Relaxed crystal structures

Mg5PdSi (P4/mmm), relaxed in r2SCAN:
{"group": "P4/mmm", "cell": {"a": 4.332, "c": 7.186}, "sites": [["Mg", "1a", 0, 0, 0], ["Mg", "4i", 0, 0.5, 0.2752], ["Pd", "1c", 0.5, 0.5, 0], ["Si", "1b", 0, 0, 0.5]]}

LiMg4GaSi (P4/mmm), relaxed in r2SCAN:
{"group": "P4/mmm", "cell": {"a": 4.547, "c": 6.537}, "sites": [["Li", "1a", 0, 0, 0], ["Mg", "4i", 0, 0.5, 0.2598], ["Ga", "1c", 0.5, 0.5, 0], ["Si", "1b", 0, 0, 0.5]]}

Mg5HgSi (P4/mmm), relaxed in r2SCAN:
{"group": "P4/mmm", "cell": {"a": 4.518, "c": 7.097}, "sites": [["Mg", "1a", 0, 0, 0], ["Mg", "4i", 0, 0.5, 0.2748], ["Hg", "1c", 0.5, 0.5, 0], ["Si", "1b", 0, 0, 0.5]]}

SrAl5Si (P4/mmm), relaxed in r2SCAN:
{"group": "P4/mmm", "cell": {"a": 3.983, "c": 9.327}, "sites": [["Al", "1a", 0, 0, 0], ["Al", "4i", 0, 0.5, 0.2075], ["Si", "1c", 0.5, 0.5, 0], ["Sr", "1b", 0, 0, 0.5]]}

SrAl6 (P4/mmm), relaxed in r2SCAN:
{"group": "P4/mmm", "cell": {"a": 3.985, "c": 9.521}, "sites": [["Al", "1a", 0, 0, 0], ["Al", "4i", 0, 0.5, 0.21], ["Al", "1c", 0.5, 0.5, 0], ["Sr", "1b", 0, 0, 0.5]]}

CaMg4HgSi (P4/mmm), relaxed in r2SCAN:
{"group": "P4/mmm", "cell": {"a": 4.664, "c": 7.143}, "sites": [["Ca", "1a", 0, 0, 0], ["Mg", "4i", 0, 0.5, 0.2832], ["Hg", "1c", 0.5, 0.5, 0], ["Si", "1b", 0, 0, 0.5]]}

Mg4Hg2Si (P4/mmm), relaxed in r2SCAN:
{"group": "P4/mmm", "cell": {"a": 4.529, "c": 7.125}, "sites": [["Hg", "1a", 0, 0, 0], ["Mg", "4i", 0, 0.5, 0.2733], ["Hg", "1c", 0.5, 0.5, 0], ["Si", "1b", 0, 0, 0.5]]}

LiMg4HgSi (P4/mmm), relaxed in r2SCAN:
{"group": "P4/mmm", "cell": {"a": 4.497, "c": 6.87}, "sites": [["Li", "1a", 0, 0, 0], ["Mg", "4i", 0, 0.5, 0.2684], ["Hg", "1c", 0.5, 0.5, 0], ["Si", "1b", 0, 0, 0.5]]}

SrGa5Si (P4/mmm), relaxed in r2SCAN:
{"group": "P4/mmm", "cell": {"a": 4.375, "c": 8.273}, "sites": [["Ga", "1a", 0, 0, 0], ["Ga", "4i", 0, 0.5, 0.2009], ["Si", "1c", 0.5, 0.5, 0], ["Sr", "1b", 0, 0, 0.5]]}

SrGa6 (P4/mmm), relaxed in r2SCAN:
{"group": "P4/mmm", "cell": {"a": 4.605, "c": 7.747}, "sites": [["Ga", "1a", 0, 0, 0], ["Ga", "4i", 0, 0.5, 0.1981], ["Ga", "1c", 0.5, 0.5, 0], ["Sr", "1b", 0, 0, 0.5]]}

Mg4AuGaSi (P4/mmm), relaxed in r2SCAN:
{"group": "P4/mmm", "cell": {"a": 4.423, "c": 6.898}, "sites": [["Au", "1a", 0, 0, 0], ["Mg", "4i", 0, 0.5, 0.2635], ["Ga", "1c", 0.5, 0.5, 0], ["Si", "1b", 0, 0, 0.5]]}

LiMg4InSi (P4/mmm), relaxed in r2SCAN:
{"group": "P4/mmm", "cell": {"a": 4.623, "c": 6.777}, "sites": [["Li", "1a", 0, 0, 0], ["Mg", "4i", 0, 0.5, 0.2691], ["In", "1c", 0.5, 0.5, 0], ["Si", "1b", 0, 0, 0.5]]}
